Relaxed structures from a DFT study of S on N's site at the inversion domain boundary of the type IDB* on (10-10) in GaN (P63mc)

They can include metastable forms and reference structures, such as a clean host or a free molecule. Learned potentials proposed many of the starting structures, and made any amorphous part.

A guest at one site (Ga144N143S, charge +1), relaxed in r2SCAN:
288
Lattice="9.551 0 0 0 10.3685 0 0 0 33.1744" pbc="T T T"
Ga 6.368 5.133 0.849
Ga 0.002 10.316 0.843
Ga 3.182 10.316 0.843
Ga 6.368 10.316 0.823
N 0.002 3.179 0.866
N 3.182 3.179 0.866
N 6.368 3.182 0.863
Ga 0 5.132 0.854
Ga 3.184 5.132 0.854
N 0 8.363 0.859
N 3.184 8.363 0.859
N 6.368 8.364 0.851
N 1.592 0.583 1.777
N 4.783 0.591 1.75
N 7.953 0.591 1.75
Ga 1.592 2.536 1.772
Ga 4.776 2.543 1.768
Ga 7.959 2.543 1.768
N 1.592 5.767 1.783
N 4.778 5.768 1.78
N 7.958 5.768 1.78
Ga 1.592 7.72 1.76
Ga 4.779 7.719 1.756
Ga 7.956 7.719 1.756
N 1.592 3.164 3.629
N 4.776 3.174 3.624
N 7.959 3.174 3.624
Ga 1.592 5.119 3.608
Ga 4.784 5.126 3.608
Ga 7.951 5.126 3.608
N 1.592 8.357 3.613
N 4.781 8.362 3.603
N 7.954 8.362 3.604
Ga 1.592 10.306 3.6
Ga 4.801 10.315 3.558
Ga 7.934 10.315 3.558
N 3.211 0.585 4.49
N 6.367 0.581 4.533
N 9.524 0.585 4.49
Ga 3.185 2.544 4.537
Ga 6.367 2.535 4.528
Ga 9.55 2.545 4.537
N 3.186 5.756 4.526
N 6.367 5.769 4.545
N 9.549 5.756 4.526
Ga 3.19 7.692 4.485
Ga 6.367 7.717 4.518
Ga 9.545 7.692 4.485
Ga 3.43 10.213 6.232
Ga 9.305 10.213 6.232
N 3.216 8.316 6.34
N 9.519 8.316 6.34
N 3.193 3.225 6.385
N 6.367 3.189 6.376
N 9.541 3.225 6.385
Ga 6.367 5.131 6.389
Ga 3.204 5.177 6.378
Ga 9.53 5.176 6.378
N 6.367 8.38 6.366
Ga 6.367 10.325 6.385
S 1.592 0.496 7.304
N 4.807 0.596 7.286
N 7.928 0.596 7.286
Ga 4.778 2.585 7.278
Ga 7.957 2.585 7.278
Ga 1.592 2.829 7.343
N 1.592 5.761 7.281
N 4.788 5.76 7.293
N 7.946 5.76 7.293
Ga 4.798 7.723 7.272
Ga 7.936 7.723 7.272
Ga 1.592 7.76 7.253
Ga 4.776 0.672 9.248
Ga 7.957 0.672 9.249
N 4.77 2.648 9.221
N 7.963 2.648 9.221
Ga 1.591 5.869 9.241
Ga 4.78 5.857 9.244
Ga 7.954 5.857 9.244
N 1.591 7.849 9.201
N 4.774 7.843 9.214
N 7.96 7.843 9.214
N 1.591 2.709 9.277
Ga 1.591 0.776 9.541
N 6.367 0.043 10.128
Ga 3.214 3.314 10.15
Ga 6.367 3.277 10.114
Ga 9.52 3.313 10.15
N 3.186 5.245 10.128
N 6.367 5.222 10.127
N 9.548 5.245 10.128
Ga 0.001 8.465 10.111
Ga 3.182 8.465 10.111
Ga 6.367 8.466 10.111
N 3.211 0.05 10.189
N 9.522 0.05 10.189
Ga 3.21 0.698 12.039
Ga 6.367 0.695 11.983
Ga 9.523 0.698 12.039
N 3.188 2.648 11.973
N 6.367 2.645 11.957
N 9.546 2.648 11.973
Ga 3.184 5.888 11.983
Ga 6.367 5.879 11.975
Ga 9.55 5.888 11.983
N 0 7.836 11.954
N 3.182 7.836 11.954
N 6.367 7.829 11.951
N 4.793 0.046 12.906
N 7.941 0.046 12.906
N 1.591 0.056 12.894
Ga 1.591 3.288 12.896
Ga 4.782 3.286 12.897
Ga 7.951 3.286 12.897
N 1.591 5.239 12.878
N 4.776 5.238 12.88
N 7.958 5.238 12.88
Ga 1.591 8.468 12.886
Ga 4.778 8.461 12.886
Ga 7.955 8.461 12.886
Ga 1.591 0.69 14.744
Ga 4.782 0.688 14.748
Ga 7.951 0.688 14.748
N 1.591 2.642 14.721
N 4.777 2.641 14.723
N 7.956 2.641 14.723
Ga 1.591 5.874 14.729
Ga 4.776 5.873 14.73
Ga 7.958 5.873 14.73
N 1.591 7.826 14.715
N 4.775 7.824 14.716
N 7.958 7.824 14.716
N 3.185 0.046 15.641
N 9.549 0.046 15.641
Ga 3.184 3.279 15.646
Ga 9.55 3.279 15.646
N -0.001 5.231 15.634
N 3.183 5.231 15.634
N 6.367 5.231 15.636
Ga 3.184 8.462 15.642
Ga 6.367 8.46 15.645
Ga 9.55 8.462 15.642
N 6.367 0.043 15.653
Ga 6.367 3.28 15.65
Ga -0.001 0.682 17.486
Ga 3.184 0.682 17.486
Ga 6.367 0.682 17.493
N -0.001 2.635 17.474
N 3.184 2.635 17.474
N 6.367 2.635 17.477
Ga 0 5.867 17.48
Ga 3.183 5.867 17.48
Ga 6.367 5.866 17.482
N -0.001 7.819 17.471
N 3.183 7.819 17.471
N 6.367 7.818 17.473
N 1.591 0.041 18.391
N 4.774 0.04 18.394
N 7.96 0.04 18.394
Ga 1.591 3.274 18.395
Ga 4.775 3.274 18.397
Ga 7.959 3.274 18.397
N 1.591 5.226 18.388
N 4.775 5.226 18.389
N 7.959 5.226 18.389
Ga 1.591 8.457 18.393
Ga 4.775 8.457 18.394
Ga 7.959 8.457 18.394
Ga 1.592 0.676 20.235
Ga 4.775 0.676 20.237
Ga 7.96 0.676 20.237
N 1.592 2.63 20.226
N 4.775 2.63 20.228
N 7.959 2.63 20.228
Ga 1.592 5.861 20.232
Ga 4.775 5.861 20.233
Ga 7.959 5.861 20.233
N 1.592 7.814 20.225
N 4.775 7.814 20.226
N 7.959 7.814 20.226
N 0 0.037 21.144
N 3.183 0.037 21.144
N 6.367 0.037 21.144
Ga 0 3.273 21.139
Ga 3.183 3.273 21.139
Ga 6.367 3.273 21.139
N 0 5.222 21.142
N 3.183 5.222 21.142
N 6.367 5.222 21.142
Ga 0 8.457 21.138
Ga 3.183 8.457 21.138
Ga 6.367 8.457 21.138
Ga 0 0.674 22.991
Ga 3.184 0.674 22.991
Ga 6.367 0.674 22.991
N 0 2.618 22.975
N 3.184 2.618 22.975
N 6.367 2.618 22.975
Ga 0 5.858 22.99
Ga 3.184 5.858 22.99
Ga 6.367 5.858 22.991
N 0 7.802 22.974
N 3.184 7.802 22.974
N 6.367 7.802 22.974
N 1.592 0.044 23.867
N 4.776 0.044 23.867
N 7.959 0.044 23.867
Ga 1.592 3.248 23.859
Ga 4.776 3.248 23.859
Ga 7.959 3.248 23.859
N 1.592 5.229 23.867
N 4.776 5.229 23.868
N 7.959 5.229 23.868
Ga 1.592 8.432 23.858
Ga 4.776 8.432 23.858
Ga 7.959 8.432 23.858
N 1.592 3.18 25.805
N 4.776 3.18 25.805
N 7.96 3.18 25.805
Ga 1.592 5.161 25.811
Ga 4.776 5.161 25.811
Ga 7.96 5.161 25.811
N 1.592 8.364 25.803
N 4.776 8.364 25.803
N 7.96 8.364 25.803
Ga 1.592 10.345 25.809
Ga 4.776 10.345 25.81
Ga 7.96 10.345 25.81
N 0.001 0.607 26.695
N 3.184 0.607 26.695
N 6.368 0.607 26.696
Ga 0 2.55 26.679
Ga 3.184 2.55 26.679
Ga 6.368 2.55 26.68
N 0 5.791 26.697
N 3.184 5.791 26.697
N 6.368 5.791 26.698
Ga 0.001 7.734 26.678
Ga 3.184 7.734 26.678
Ga 6.368 7.734 26.678
N 0.001 3.187 28.53
N 3.184 3.187 28.53
N 6.368 3.187 28.53
Ga 0.001 5.136 28.532
Ga 3.184 5.136 28.532
Ga 6.368 5.136 28.532
N 0.001 8.371 28.527
N 3.184 8.371 28.527
N 6.368 8.371 28.528
Ga 0.001 10.32 28.528
Ga 3.183 10.32 28.528
Ga 6.368 10.32 28.529
N 1.592 0.595 29.442
N 4.775 0.595 29.44
N 7.961 0.595 29.44
Ga 1.592 2.549 29.438
Ga 4.775 2.549 29.437
Ga 7.96 2.549 29.437
N 1.592 5.779 29.447
N 4.776 5.779 29.446
N 7.96 5.779 29.446
Ga 1.592 7.732 29.435
Ga 4.775 7.732 29.434
Ga 7.96 7.732 29.434
N 1.592 3.184 31.284
N 4.775 3.184 31.284
N 7.961 3.184 31.284
Ga 1.592 5.136 31.277
Ga 4.775 5.136 31.275
Ga 7.961 5.136 31.275
N 1.592 8.368 31.281
N 4.775 8.368 31.279
N 7.961 8.368 31.279
Ga 1.592 10.32 31.271
Ga 4.773 10.32 31.267
Ga 7.962 10.32 31.267
N 0.002 0.591 32.194
N 3.183 0.591 32.194
N 6.368 0.593 32.18
Ga 0.001 2.544 32.191
Ga 3.183 2.544 32.191
Ga 6.368 2.545 32.188
N 0.001 5.774 32.201
N 3.184 5.774 32.201
N 6.368 5.774 32.197
Ga 0.001 7.726 32.186
Ga 3.184 7.726 32.186
Ga 6.368 7.726 32.181

A guest at one site (Ga144N143S, charge +1), relaxed in r2SCAN:
288
Lattice="9.551 0 0 0 10.3685 0 0 0 33.1744" pbc="T T T"
N 0 3.197 0.849
N 3.2 3.202 0.839
N 6.352 3.202 0.839
Ga 0 5.152 0.847
Ga 3.189 5.155 0.847
Ga 6.363 5.155 0.847
Ga 0 10.333 0.849
Ga 3.189 10.332 0.846
Ga 6.363 10.332 0.846
N 0 8.382 0.863
N 3.187 8.381 0.859
N 6.365 8.381 0.859
Ga 1.615 2.559 1.716
Ga 7.936 2.559 1.716
N 1.596 0.607 1.774
N 4.776 0.604 1.784
N 7.956 0.607 1.774
Ga 4.776 2.556 1.764
N 1.594 5.788 1.774
N 4.776 5.789 1.784
N 7.958 5.788 1.774
Ga 1.596 7.739 1.761
Ga 4.776 7.742 1.772
Ga 7.956 7.739 1.761
N 1.616 3.201 3.568
N 4.776 3.195 3.616
N 7.936 3.201 3.568
Ga 4.776 5.15 3.613
Ga 1.594 5.165 3.605
Ga 7.957 5.165 3.604
N 1.609 8.382 3.61
N 4.776 8.38 3.622
N 7.942 8.382 3.61
Ga 1.618 10.319 3.598
Ga 4.776 10.334 3.615
Ga 7.933 10.319 3.598
Ga 0 2.455 4.25
N 0 0.56 4.515
N 3.184 0.606 4.549
N 6.367 0.606 4.549
Ga 3.187 2.552 4.52
Ga 6.364 2.552 4.52
N 0 5.847 4.503
N 3.182 5.78 4.543
N 6.369 5.78 4.543
Ga 3.189 7.732 4.531
Ga 6.362 7.732 4.531
Ga 0 7.799 4.502
S 0 3.236 6.383
N 3.214 3.216 6.373
N 6.336 3.216 6.373
Ga 3.185 5.17 6.392
Ga 6.366 5.17 6.392
Ga 0 5.495 6.383
N 0 8.402 6.383
N 3.2 8.391 6.374
N 6.35 8.391 6.374
Ga 3.206 10.319 6.386
Ga 6.344 10.319 6.386
Ga 0 10.356 6.398
N 1.616 0.543 7.317
N 7.935 0.543 7.317
N 4.775 0.606 7.29
Ga 4.775 2.584 7.286
N 1.622 5.85 7.287
N 4.775 5.774 7.284
N 7.928 5.85 7.287
Ga 1.617 7.831 7.304
Ga 4.775 7.752 7.283
Ga 7.934 7.831 7.304
Ga 1.822 2.476 7.408
Ga 7.728 2.475 7.409
Ga 4.775 0.654 9.248
N 4.775 2.639 9.231
Ga 4.775 5.835 9.239
Ga 1.595 5.86 9.243
Ga 7.955 5.86 9.243
N 1.594 7.842 9.242
N 4.775 7.814 9.226
N 7.956 7.842 9.242
Ga 1.593 0.602 9.29
Ga 7.957 0.602 9.29
N 1.618 2.595 9.291
N 7.931 2.595 9.291
N 3.199 0.014 10.145
N 6.351 0.014 10.145
Ga -0.001 3.258 10.122
N -0.001 5.204 10.106
N 3.18 5.208 10.122
N 6.369 5.208 10.122
Ga -0.001 8.437 10.144
Ga 3.196 8.441 10.135
Ga 6.354 8.441 10.135
N -0.001 0.008 10.155
Ga 3.2 3.266 10.162
Ga 6.35 3.266 10.162
Ga -0.001 0.676 11.998
Ga 3.189 0.671 11.993
Ga 6.361 0.671 11.993
N -0.001 2.625 11.961
N 3.191 2.621 11.984
N 6.359 2.621 11.984
Ga -0.001 5.848 11.974
Ga 3.184 5.857 11.98
Ga 6.366 5.857 11.98
N -0.001 7.797 11.97
N 3.185 7.804 11.968
N 6.364 7.804 11.968
N 1.593 0.027 12.885
N 4.775 0.025 12.894
N 7.957 0.027 12.885
Ga 1.591 3.259 12.893
Ga 4.775 3.261 12.911
Ga 7.959 3.259 12.893
N 1.591 5.211 12.876
N 4.775 5.213 12.88
N 7.959 5.211 12.876
Ga 1.592 8.441 12.891
Ga 4.775 8.441 12.896
Ga 7.958 8.441 12.891
Ga 1.592 0.668 14.733
Ga 4.775 0.668 14.738
Ga 7.958 0.668 14.733
N 1.59 2.62 14.721
N 4.775 2.62 14.733
N 7.959 2.62 14.721
Ga 1.59 5.853 14.726
Ga 4.775 5.854 14.729
Ga 7.959 5.853 14.726
N 1.591 7.804 14.72
N 4.775 7.804 14.723
N 7.958 7.804 14.72
N -0.001 0.028 15.637
N 3.182 0.028 15.64
N 6.367 0.028 15.64
Ga -0.001 3.26 15.644
Ga 3.181 3.261 15.648
Ga 6.369 3.261 15.648
N -0.001 5.213 15.633
N 3.182 5.213 15.633
N 6.368 5.213 15.633
Ga -0.001 8.444 15.643
Ga 3.182 8.444 15.645
Ga 6.367 8.444 15.645
Ga -0.001 0.669 17.48
Ga 3.182 0.669 17.482
Ga 6.367 0.669 17.482
N -0.001 2.622 17.474
N 3.182 2.621 17.476
N 6.368 2.621 17.476
Ga -0.001 5.854 17.477
Ga 3.182 5.853 17.478
Ga 6.367 5.853 17.478
N -0.001 7.806 17.472
N 3.183 7.806 17.474
N 6.367 7.806 17.474
N 1.591 0.03 18.39
N 4.775 0.03 18.39
N 7.959 0.03 18.39
Ga 1.59 3.263 18.394
Ga 4.775 3.263 18.393
Ga 7.959 3.263 18.394
N 1.591 5.215 18.387
N 4.775 5.215 18.387
N 7.959 5.215 18.387
Ga 1.591 8.447 18.393
Ga 4.775 8.447 18.393
Ga 7.959 8.447 18.393
Ga 1.591 0.67 20.231
Ga 4.775 0.67 20.231
Ga 7.959 0.67 20.231
N 1.591 2.623 20.226
N 4.775 2.624 20.226
N 7.959 2.623 20.226
Ga 1.591 5.855 20.229
Ga 4.775 5.854 20.229
Ga 7.959 5.854 20.229
N 1.591 7.808 20.226
N 4.775 7.808 20.226
N 7.959 7.808 20.226
N 0 0.033 21.142
N 3.183 0.033 21.141
N 6.367 0.033 21.141
Ga 0 3.269 21.136
Ga 3.183 3.269 21.135
Ga 6.367 3.269 21.135
N 0 5.218 21.14
N 3.183 5.218 21.14
N 6.367 5.218 21.14
Ga 0 8.453 21.136
Ga 3.183 8.453 21.135
Ga 6.367 8.453 21.135
Ga 0 0.674 22.987
Ga 3.183 0.674 22.987
Ga 6.367 0.674 22.987
N 0 2.618 22.973
N 3.183 2.618 22.973
N 6.367 2.618 22.973
Ga 0 5.859 22.986
Ga 3.183 5.859 22.986
Ga 6.367 5.859 22.986
N 0 7.802 22.974
N 3.183 7.802 22.974
N 6.367 7.802 22.974
N 1.592 0.046 23.865
N 4.775 0.046 23.865
N 7.959 0.046 23.865
Ga 1.592 3.25 23.855
Ga 4.775 3.25 23.855
Ga 7.959 3.25 23.855
N 1.592 5.231 23.864
N 4.775 5.231 23.863
N 7.959 5.231 23.864
Ga 1.592 8.434 23.856
Ga 4.775 8.434 23.856
Ga 7.959 8.434 23.856
N 1.591 3.187 25.801
N 4.776 3.186 25.801
N 7.96 3.187 25.801
Ga 1.592 5.167 25.806
Ga 4.776 5.167 25.806
Ga 7.96 5.167 25.806
N 1.592 8.371 25.803
N 4.776 8.371 25.803
N 7.96 8.371 25.803
Ga 1.592 10.351 25.807
Ga 4.776 10.351 25.807
Ga 7.96 10.351 25.807
N 0 0.614 26.694
N 3.184 0.614 26.693
N 6.368 0.614 26.693
Ga 0 2.558 26.674
Ga 3.183 2.557 26.673
Ga 6.368 2.557 26.673
N 0 5.798 26.694
N 3.184 5.798 26.693
N 6.368 5.798 26.693
Ga 0 7.742 26.677
Ga 3.184 7.742 26.676
Ga 6.368 7.742 26.676
N 0 3.197 28.525
N 3.183 3.198 28.522
N 6.369 3.198 28.522
Ga 0 5.146 28.527
Ga 3.184 5.146 28.526
Ga 6.368 5.147 28.526
N 0 8.381 28.528
N 3.183 8.381 28.527
N 6.368 8.381 28.527
Ga 0 10.33 28.528
Ga 3.183 10.33 28.527
Ga 6.368 10.33 28.527
N 1.592 0.606 29.443
N 4.776 0.606 29.44
N 7.959 0.606 29.443
Ga 1.592 2.56 29.429
Ga 4.776 2.56 29.424
Ga 7.959 2.56 29.429
N 1.592 5.791 29.442
N 4.776 5.791 29.44
N 7.959 5.791 29.442
Ga 1.592 7.744 29.434
Ga 4.776 7.744 29.432
Ga 7.96 7.744 29.434
N 1.593 3.199 31.275
N 4.776 3.2 31.265
N 7.958 3.198 31.275
Ga 1.593 5.151 31.271
Ga 4.776 5.152 31.268
Ga 7.959 5.151 31.271
N 1.592 8.382 31.282
N 4.776 8.382 31.278
N 7.96 8.382 31.282
Ga 1.593 10.334 31.272
Ga 4.776 10.333 31.268
Ga 7.959 10.334 31.272
N 0 0.606 32.197
N 3.186 0.606 32.195
N 6.366 0.606 32.195
Ga 0 2.558 32.175
Ga 3.19 2.558 32.171
Ga 6.361 2.558 32.171
N 0 5.791 32.195
N 3.185 5.792 32.194
N 6.366 5.792 32.194
Ga 0 7.744 32.188
Ga 3.185 7.743 32.186
Ga 6.366 7.743 32.186

A guest at one site (Ga144N143S, charge +1), relaxed in r2SCAN:
288
Lattice="9.551 0 0 0 10.3685 0 0 0 33.1744" pbc="T T T"
Ga 0 5.133 0.849
Ga 3.191 5.137 0.848
Ga 6.36 5.137 0.848
Ga 0 10.321 0.842
Ga 3.208 10.324 0.804
Ga 6.344 10.324 0.804
N 0 3.178 0.867
N 3.187 3.186 0.859
N 6.364 3.186 0.859
N 0 8.373 0.86
N 3.189 8.373 0.853
N 6.363 8.373 0.854
N 1.618 0.597 1.738
N 7.933 0.597 1.738
Ga 1.596 7.713 1.743
Ga 7.956 7.713 1.743
N 4.776 0.591 1.776
Ga 4.776 2.548 1.773
Ga 1.598 2.559 1.772
Ga 7.954 2.559 1.772
N 1.594 5.776 1.767
N 4.776 5.777 1.787
N 7.957 5.776 1.767
Ga 4.776 7.728 1.772
Ga 1.814 10.228 3.485
Ga 7.738 10.228 3.485
N 1.62 3.242 3.608
N 4.776 3.181 3.622
N 7.932 3.242 3.608
Ga 4.776 5.133 3.621
Ga 1.618 5.198 3.61
Ga 7.934 5.198 3.61
N 1.617 8.324 3.606
N 7.935 8.324 3.607
N 4.776 8.373 3.62
Ga 4.776 10.327 3.617
Ga 3.186 2.556 4.541
Ga 6.366 2.556 4.541
Ga 0 2.874 4.546
Ga 0 7.746 4.543
S 0 0.608 4.577
N 3.212 0.598 4.553
N 6.339 0.598 4.553
N 0 5.784 4.554
N 3.199 5.773 4.561
N 6.353 5.773 4.561
Ga 3.207 7.708 4.552
Ga 6.345 7.708 4.552
N 0 3.247 6.426
N 3.18 3.183 6.385
N 6.371 3.183 6.385
Ga 3.19 5.131 6.411
Ga 6.361 5.131 6.411
Ga 0 5.193 6.442
N 0 8.33 6.421
N 3.185 8.38 6.381
N 6.366 8.38 6.381
Ga 3.188 10.321 6.414
Ga 6.364 10.321 6.414
Ga 0 10.216 6.725
N 1.621 0.584 7.348
N 4.776 0.583 7.29
N 7.93 0.584 7.348
Ga 1.593 2.577 7.3
Ga 4.776 2.563 7.285
Ga 7.958 2.577 7.3
N 1.61 5.764 7.303
N 4.776 5.768 7.29
N 7.941 5.764 7.303
Ga 1.62 7.725 7.298
Ga 7.931 7.725 7.298
Ga 4.776 7.752 7.287
N 4.775 2.641 9.223
N 1.592 2.655 9.237
N 7.958 2.655 9.237
Ga 4.775 5.846 9.246
N 1.594 7.828 9.231
N 4.775 7.828 9.223
N 7.956 7.828 9.231
Ga 1.613 0.684 9.301
Ga 4.775 0.661 9.25
Ga 7.938 0.684 9.301
Ga 1.596 5.843 9.261
Ga 7.955 5.843 9.261
N 0 0.035 10.13
N 3.196 0.03 10.146
N 6.354 0.03 10.146
Ga 0 3.279 10.129
Ga 3.191 3.276 10.124
Ga 6.36 3.276 10.124
N 0 5.22 10.13
N 3.188 5.217 10.131
N 6.362 5.217 10.131
Ga 0 8.455 10.122
Ga 3.187 8.454 10.124
Ga 6.364 8.454 10.124
Ga 0 0.683 11.987
Ga 3.19 0.684 11.992
Ga 6.36 0.684 11.992
N 0 2.633 11.961
N 3.185 2.633 11.96
N 6.365 2.633 11.96
Ga 0 5.87 11.981
Ga 3.185 5.868 11.98
Ga 6.365 5.868 11.98
N 0 7.819 11.958
N 3.185 7.817 11.96
N 6.366 7.817 11.96
N 1.593 0.039 12.881
N 4.775 0.037 12.891
N 7.958 0.039 12.881
Ga 1.592 3.27 12.884
Ga 4.775 3.271 12.887
Ga 7.958 3.27 12.884
N 1.592 5.224 12.877
N 4.775 5.223 12.881
N 7.958 5.224 12.877
Ga 1.592 8.454 12.883
Ga 4.775 8.453 12.887
Ga 7.958 8.454 12.883
Ga 1.591 0.678 14.727
Ga 4.775 0.679 14.732
Ga 7.959 0.678 14.727
N 1.592 2.631 14.714
N 4.775 2.631 14.717
N 7.958 2.631 14.714
Ga 1.591 5.863 14.723
Ga 4.775 5.862 14.726
Ga 7.958 5.863 14.723
N 1.591 7.815 14.714
N 4.775 7.814 14.716
N 7.959 7.815 14.714
N -0.001 0.037 15.632
N 3.182 0.037 15.635
N 6.368 0.037 15.635
Ga -0.001 3.27 15.636
Ga 3.183 3.27 15.638
Ga 6.367 3.27 15.638
N -0.001 5.222 15.63
N 3.183 5.222 15.632
N 6.367 5.222 15.632
Ga -0.001 8.453 15.636
Ga 3.183 8.453 15.637
Ga 6.367 8.453 15.637
Ga -0.001 0.677 17.474
Ga 3.183 0.677 17.475
Ga 6.367 0.677 17.475
N -0.001 2.629 17.468
N 3.183 2.629 17.469
N 6.367 2.629 17.469
Ga -0.001 5.861 17.473
Ga 3.183 5.861 17.473
Ga 6.367 5.861 17.473
N -0.001 7.813 17.467
N 3.183 7.813 17.468
N 6.367 7.813 17.468
N 1.591 0.037 18.385
N 4.775 0.037 18.385
N 7.959 0.037 18.385
Ga 1.591 3.269 18.386
Ga 4.775 3.269 18.387
Ga 7.959 3.269 18.386
N 1.591 5.221 18.384
N 4.775 5.221 18.384
N 7.959 5.221 18.384
Ga 1.591 8.453 18.386
Ga 4.775 8.453 18.386
Ga 7.959 8.453 18.386
Ga 1.591 0.675 20.225
Ga 4.775 0.675 20.225
Ga 7.959 0.675 20.225
N 1.591 2.629 20.221
N 4.775 2.628 20.221
N 7.959 2.628 20.221
Ga 1.591 5.859 20.224
Ga 4.775 5.859 20.224
Ga 7.959 5.859 20.224
N 1.591 7.813 20.221
N 4.775 7.813 20.221
N 7.959 7.813 20.221
N 0 0.037 21.137
N 3.183 0.038 21.137
N 6.367 0.038 21.137
Ga 0 3.273 21.13
Ga 3.183 3.273 21.13
Ga 6.367 3.273 21.13
N 0 5.222 21.137
N 3.183 5.222 21.137
N 6.367 5.222 21.137
Ga 0 8.457 21.129
Ga 3.183 8.457 21.129
Ga 6.367 8.457 21.129
Ga 0 0.677 22.98
Ga 3.183 0.677 22.981
Ga 6.367 0.677 22.981
N 0 2.621 22.97
N 3.183 2.621 22.97
N 6.367 2.621 22.97
Ga 0 5.861 22.981
Ga 3.183 5.861 22.982
Ga 6.367 5.861 22.982
N 0 7.804 22.969
N 3.183 7.804 22.969
N 6.367 7.804 22.969
Ga 1.591 8.436 23.85
Ga 4.775 8.436 23.85
Ga 7.959 8.436 23.85
N 1.591 0.048 23.86
N 4.775 0.048 23.86
N 7.959 0.048 23.86
Ga 1.591 3.252 23.851
Ga 4.775 3.252 23.851
Ga 7.959 3.252 23.851
N 1.591 5.233 23.862
N 4.775 5.232 23.862
N 7.959 5.233 23.862
N 1.591 3.187 25.799
N 4.776 3.186 25.8
N 7.96 3.187 25.799
Ga 1.591 5.167 25.802
Ga 4.776 5.167 25.803
Ga 7.96 5.167 25.802
N 1.591 8.37 25.798
N 4.776 8.37 25.799
N 7.96 8.37 25.798
Ga 1.591 10.351 25.799
Ga 4.776 10.351 25.8
Ga 7.96 10.351 25.799
N 0 0.613 26.689
N 3.183 0.613 26.687
N 6.369 0.613 26.687
Ga 0 2.557 26.672
Ga 3.183 2.557 26.671
Ga 6.368 2.557 26.671
N 0 5.797 26.693
N 3.183 5.797 26.692
N 6.368 5.797 26.692
Ga 0 7.74 26.671
Ga 3.183 7.74 26.67
Ga 6.368 7.74 26.67
N 0 3.194 28.525
N 3.183 3.194 28.524
N 6.369 3.194 28.524
Ga 0 5.142 28.525
Ga 3.183 5.142 28.523
Ga 6.369 5.142 28.523
N 0 8.377 28.524
N 3.183 8.378 28.523
N 6.369 8.378 28.523
Ga 0 10.326 28.52
Ga 3.181 10.327 28.517
Ga 6.37 10.327 28.517
N 1.591 0.602 29.437
N 4.776 0.603 29.424
N 7.961 0.602 29.437
Ga 1.592 2.556 29.43
Ga 4.776 2.557 29.426
Ga 7.96 2.556 29.43
N 1.592 5.785 29.443
N 4.776 5.786 29.439
N 7.959 5.785 29.443
Ga 1.592 7.739 29.429
Ga 4.776 7.738 29.424
Ga 7.96 7.739 29.429
Ga 4.776 10.326 31.243
N 1.591 3.191 31.281
N 4.776 3.193 31.275
N 7.961 3.191 31.281
Ga 1.592 5.143 31.271
Ga 4.776 5.144 31.266
Ga 7.96 5.143 31.271
N 1.592 8.374 31.279
N 4.776 8.375 31.272
N 7.959 8.374 31.279
Ga 1.59 10.326 31.262
Ga 7.961 10.326 31.262
N 0 0.596 32.195
N 3.191 0.602 32.17
N 6.361 0.602 32.17
Ga 0 2.549 32.186
Ga 3.186 2.555 32.181
Ga 6.366 2.555 32.181
N 0 5.78 32.199
N 3.186 5.78 32.196
N 6.366 5.78 32.196
Ga 0 7.733 32.181
Ga 3.187 7.731 32.178
Ga 6.365 7.731 32.178
